Relaxed structures: amorphous Al58B34Si8 oxide

A learned potential made each cell by melting and quenching, and DFT then relaxed it at 0 K.

A cell of the glass, with its volume free (Al23B13O60Si3), relaxed in r2SCAN+rVV10:
99
Lattice="10.3445 0 0 0 10.3445 0 0 0 10.3445" pbc="T T T"
O 4.672 0.928 0.201
O 10.187 1.467 0.435
O 1.985 6.71 0.566
Al 0.568 3.164 0.779
O 3.116 9.481 0.785
O 7.574 0.156 0.945
Al 6.311 1.369 0.906
O 5.117 4.668 0.949
Al 7.841 8.706 0.932
B 9.022 5.354 0.956
O 2.632 2.705 1.143
B 4.179 10.211 1.069
O 9.388 3.988 1.348
O 6.508 7.759 1.527
Al 2.678 7.934 1.548
O 9.482 9.113 1.534
O 9.418 6.405 1.672
Al 9.208 0.58 1.76
O 4.208 7.389 2.211
O 4.989 10.128 2.176
O 5.719 2.276 2.343
B 2.565 3.331 2.36
B 5.509 7.667 2.419
O 8.385 2.137 2.508
B 8.662 3.557 2.546
Al 5.695 4.047 2.455
O 1.187 3.54 2.596
Al 9.967 7.732 2.71
O 7.474 4.368 2.787
O 1.45 8.126 2.826
O 3.51 3.78 3.178
Al 5.429 0.918 3.432
O 9.803 0.593 3.497
O 9.519 3.846 3.745
B 0.5 3.885 3.791
O 5.842 7.821 3.807
O 8.52 8.278 3.794
O 6.979 0.328 4.015
O 5.505 4.828 4.058
O 1.696 0.788 4.171
B 0.485 0.158 4.293
Al 8.309 1.511 4.281
O 0.148 6.859 4.391
O 4.215 1.113 4.592
Al 7.204 4.623 4.614
Al 3.844 4.768 4.642
Al 1.739 7.573 4.58
Al 7.064 8.992 4.606
O 3.241 6.443 4.653
O 3.024 8.955 4.794
O 1.232 4.055 4.935
Al 4.425 7.852 4.888
Si 2.97 0.245 5.054
O 7.504 2.94 5.104
Al 9.201 7.592 5.321
O 0.31 9.556 5.263
O 8.06 6.139 5.383
O 5.502 9.148 5.727
O 8.93 1.147 5.963
B 0.632 3.572 6.151
O 8.033 8.887 6.155
O 9.716 3.821 6.502
O 3.981 4.602 6.454
O 6.514 4.963 6.461
O 2.778 0.463 6.643
B 7.387 5.978 6.574
O 1.745 7.04 6.58
Al 8.362 2.681 6.7
O 4.505 7.395 6.721
Al 9.577 9.956 6.705
O 1.514 2.79 6.84
O 9.961 7.939 7.001
B 5.305 8.552 6.961
Al 3.245 6.179 7.063
B 0.663 7.189 7.458
Si 1.842 1.392 7.567
Al 5.367 4.175 7.615
O 6.714 2.911 7.748
O 7.569 6.734 7.671
O 0.466 0.555 7.83
Al 7.662 8.63 8.022
O 5.907 8.873 8.085
O 8.682 10.021 8.36
O 8.722 2.332 8.554
O 3.006 5.738 8.697
O 0.576 6.605 8.67
B 7.402 2.597 8.924
O 2.42 1.647 9.003
Al 9.637 0.925 9.138
O 5.769 5.37 9.052
O 4.497 3.521 9.233
Al 7.228 6.368 9.4
Si 1.683 5.825 9.627
O 7.784 7.991 9.696
O 1.09 4.361 10.003
B 5.104 4.556 9.98
Al 3.577 2.24 10.056
O 6.902 2.546 10.142
O 8.239 5.297 10.214

A cell of the glass, with its volume free (Al23B13O60Si3), relaxed in r2SCAN+rVV10:
99
Lattice="10.4472 0 0 0 10.4472 0 0 0 10.4472" pbc="T T T"
Al 3.704 6.656 0.071
B 8.652 1.294 0.366
Al 0.044 4.801 0.399
O 8.296 2.605 0.6
Al 6.727 8.058 0.731
O 0.209 6.593 0.821
Al 3.286 3.935 0.904
O 4.444 5.225 0.889
Al 9.651 9.295 0.878
O 8.906 0.353 1.233
O 2.529 7.278 1.173
B 1.217 7.505 1.178
O 1.523 4.263 1.332
O 6.973 6.364 1.372
O 8.475 8.157 1.357
O 0.803 8.844 1.433
O 3.99 0.612 1.506
O 9.188 4.723 1.606
Al 2.086 10.337 1.613
Al 8.77 6.469 1.901
Al 8.21 3.421 2.192
Al 5.693 5.528 2.197
O 5.911 8.89 2.151
O 1.15 1.108 2.391
B 1.785 3.708 2.573
O 3.205 3.523 2.67
O 6.586 4.053 2.685
Al 4.556 9.999 2.765
O 2.92 9.395 2.957
O 8.795 2.319 3.417
O 4.974 6.318 3.533
O 9.492 6.455 3.46
B 6.221 8.779 3.555
O 6.348 1.61 3.697
O 1.132 3.428 3.699
O 8.368 10.141 3.809
Si 7.866 1.182 4.112
Al 1.072 1.475 4.067
O 1.117 7.432 4.112
B 10.208 7.366 4.14
O 7.276 8.085 4.075
Al 6.176 3.27 4.234
B 8.394 8.852 4.304
O 5.394 9.576 4.264
Al 2.092 8.818 4.404
Al 2.969 3.492 4.542
O 9.536 8.374 4.83
O 2.752 1.801 4.922
O 2.732 5.326 4.914
Al 4.193 6.445 5.043
O 1.267 10.259 4.977
O 4.684 3.649 5.076
O 7.242 3.982 5.416
O 3.484 8.098 5.452
O 7.861 1.307 5.738
O 0.393 1.977 5.774
B 0.386 3.276 6.147
B 1.995 5.265 6.071
Al 2.009 0.848 6.248
O 1.623 3.937 6.319
O 9.739 4.014 6.441
B 4.962 4.261 6.399
O 4.84 5.596 6.453
B 3.952 8.896 6.535
B 7.678 0.426 6.749
Si 8.147 4.137 6.688
O 3.174 10.011 6.848
O 1.845 6.319 6.876
O 8.487 9.84 7.086
O 4.977 8.518 7.317
O 5.189 3.386 7.392
O 7.945 5.568 7.45
O 6.713 0.684 7.741
O 1.802 1.194 8.009
O 7.842 3.09 7.964
Al 6.203 2.31 8.265
Si 1.783 6.898 8.391
O 0.17 7.023 8.577
B 8.47 5.808 8.669
O 2.366 8.355 8.691
Al 2.576 10.091 8.688
Al 8.166 10.042 8.795
Al 5.309 8.99 8.965
B 9.595 7.744 9.084
O 8.387 7.1 9.16
O 4.235 10.362 9.301
O 8.858 1.152 9.425
Al 8.979 3.038 9.352
O 2.581 5.871 9.364
O 9.11 4.864 9.452
O 9.627 9.066 9.506
Al 1.57 1.926 9.621
O 0.286 3.131 9.812
O 6.89 9.288 9.763
O 5.823 2.139 9.927
O 3.126 2.6 10.243
O 5.08 7.693 10.189
O 1.79 0.27 10.288
Al 4.426 1.291 10.405

A cell of the glass, with its volume free (Al23B13O62Si4), relaxed in r2SCAN+rVV10:
102
Lattice="10.4653 0 0 0 10.4653 0 0 0 10.4653" pbc="T T T"
Al 4.958 4.488 0.003
O 1.923 7.138 0.039
O 8.334 0.857 0.081
Al 2.713 2.633 0.099
B 0.316 4.567 0.081
B 5.45 1.13 0.23
Si 0.882 0.319 0.301
O 7.427 6.074 0.29
O 3.979 1.29 0.412
O 3.722 5.624 0.413
O 8 8.85 0.511
O 7.81 3.31 0.604
Al 8.623 4.899 0.721
O 1.334 1.764 0.957
Al 3.811 10.019 0.958
Si 8.652 10.125 1.169
O 10.275 4.599 1.333
O 4.154 8.169 1.278
O 10.277 10.084 1.262
Al 2.92 6.876 1.55
O 6.117 1.447 1.557
O 5.283 3.971 1.646
O 2.793 3.147 1.973
Al 6.755 3.079 2.086
B 5.217 8.478 2.145
O 2.485 10.168 2.161
B 1.686 2.381 2.302
O 5.129 9.81 2.463
O 7.766 4.716 2.568
O 6.155 7.657 2.567
O 8.087 10.341 2.676
Al 3.93 4.305 2.916
O 2.881 5.742 2.914
O 1.986 7.944 2.981
Al 6.321 0.51 3.126
Al 6.701 6.209 3.229
B 2.291 9.302 3.169
O 1.018 2.235 3.406
O 6.876 2.247 3.678
B 8.563 5.083 3.734
O 5.379 5.313 3.836
O 8.191 6.304 4.164
O 9.423 4.232 4.305
Al 2.045 6.607 4.354
Al 8.724 10.138 4.406
O 0.115 10.248 4.377
O 2.631 9.706 4.451
O 4.379 0.938 4.589
O 8.896 1.475 4.599
O 3.783 3.672 4.623
B 3.911 10.12 4.73
O 6.842 10.087 4.704
B 7.784 2.285 4.761
Al 0.373 1.502 4.885
O 0.913 5.353 4.909
O 4.705 9.132 5.213
B 10.269 4.794 5.298
Al 4.603 5.117 5.385
B 6.06 9.146 5.408
Al 3.537 2.187 5.513
O 3.357 6.323 5.583
O 1.362 7.688 5.742
O 9.075 8.877 5.668
Al 0.402 9.106 5.694
O 1.97 1.51 5.901
O 7.54 2.967 5.873
O 6.525 8.208 6.226
O 10.251 2.046 6.638
O 9.81 4.611 6.637
O 5.612 5.226 6.794
Al 8.882 3.065 6.979
Al 2.495 6.98 7.014
Al 8.07 8.183 6.955
O 4.125 2.694 7.112
O 0.512 10.058 7.173
Al 1.134 1.265 7.525
O 8.845 6.889 7.708
B 5.081 5.528 7.96
Al 10.08 5.789 8.014
O 1.361 5.998 8.083
O 3.791 5.922 8.187
O 2.647 8.308 8.185
B 3.546 2.685 8.293
O 8.085 9.535 8.263
Al 9.821 9.82 8.513
O 8.392 2.726 8.582
O 2.378 2.003 8.663
O 5.908 5.285 9.164
O 6.319 7.599 9.188
O 0.213 0.751 9.313
O 0.114 8.5 9.327
O 3.926 3.459 9.438
Al 2.527 5.67 9.488
Si 1.701 8.4 9.459
O 9.802 4.981 9.612
O 6.078 1.974 9.698
B 6.661 6.43 9.709
Al 6.907 9.168 9.659
Si 7.677 2.18 9.87
O 1.591 4.212 10.156
O 2.173 9.812 10.267
O 5.529 10.145 10.324

A cell of the glass, with its volume free (Al22B14O60Si3), relaxed in r2SCAN+rVV10:
99
Lattice="10.4472 0 0 0 10.4472 0 0 0 10.4472" pbc="T T T"
O 3.732 9.533 0.09
O 10.394 7.373 0.193
Al 1.641 4.304 0.514
B 2.42 9.672 0.475
Al 4.805 4.253 0.679
O 5.553 6.085 0.688
O 6.303 0.678 0.781
O 4.211 2.505 0.862
O 1.44 2.571 0.934
Al 7.153 9.639 0.87
O 9.066 2.036 1.015
O 3.193 4.925 1.262
O 1.846 9.098 1.482
O 6.238 3.644 1.742
Al 5.581 1.859 1.785
O 6.318 8.448 1.812
Si 5.66 7.052 2.006
O 0.809 4.455 2.273
O 8.239 10.013 2.401
Al 8.593 1.3 2.461
Al 0.941 2.685 2.678
B 0.474 5.719 2.768
O 4.295 7.038 2.763
O 6.825 6.062 2.879
O 1.571 6.583 2.898
Al 3.224 5.711 2.97
Si 6.387 4.444 3.147
O 9.678 6.036 3.056
Al 1.642 8.459 3.07
O 7.02 1.704 3.155
O 4.85 1.164 3.457
O 2.153 1.899 3.519
O 9.876 1.969 3.522
O 4.804 4.539 3.503
B 7.609 9.409 3.538
B 6.152 0.801 3.742
Al 8.302 6.617 3.815
O 0.222 9.169 3.767
O 8.062 8.28 4.05
O 2.866 8.743 4.21
O 6.595 10.074 4.223
O 7.326 4.013 4.346
Al 3.443 1.66 4.584
O 3.157 5.328 4.804
B 9.788 1.597 4.91
B 4.324 4.385 4.916
B 10.149 9.457 4.95
O 9.654 0.296 5.244
O 0.845 4.094 5.223
O 4.077 3.108 5.265
O 8.207 6.182 5.526
Al 2.88 8.183 5.78
O 9.66 2.522 5.904
Al 7.162 4.807 5.912
O 5.378 5.057 5.881
O 3.093 0.692 5.991
O 10.039 8.555 6.008
Al 1.849 5.245 6.062
B 10.411 3.651 6.169
O 1.65 6.947 6.279
O 4.374 7.639 6.514
Al 8.641 7.612 6.52
B 2.225 0.183 6.86
O 7.254 8.406 7.015
O 2.118 9.249 7.006
Al 4.493 5.974 7.093
O 10.414 4.35 7.345
O 7.638 4.386 7.516
O 3.05 4.913 7.476
Al 0.803 7.982 7.577
Al 5.699 8.248 7.601
O 1.401 0.93 7.697
O 4.249 2.94 7.835
O 9.617 6.955 7.921
B 3.247 3.745 8.239
O 6.211 1.764 8.351
B 4.886 1.871 8.409
O 5.561 6.582 8.355
O 5.126 9.482 8.611
Al 7.054 3.237 8.705
Al 9.364 4.991 8.659
O 10.426 9.26 8.669
Si 0.554 0.27 8.942
O 1.664 7.149 8.966
O 4.021 1.028 9.172
O 9.909 1.353 9.354
O 2.592 3.477 9.41
O 8.66 3.325 9.507
B 4.354 10.104 9.452
O 5.857 4.192 9.63
Al 6.484 5.874 9.643
Al 9.071 7.761 9.559
O 8.194 6.05 9.659
O 0.526 5.209 9.905
B 0.797 6.66 9.87
O 7.878 8.872 10.008
B 9.236 2.223 10.148
O 1.751 0.292 10.165
Al 2.786 1.908 10.393
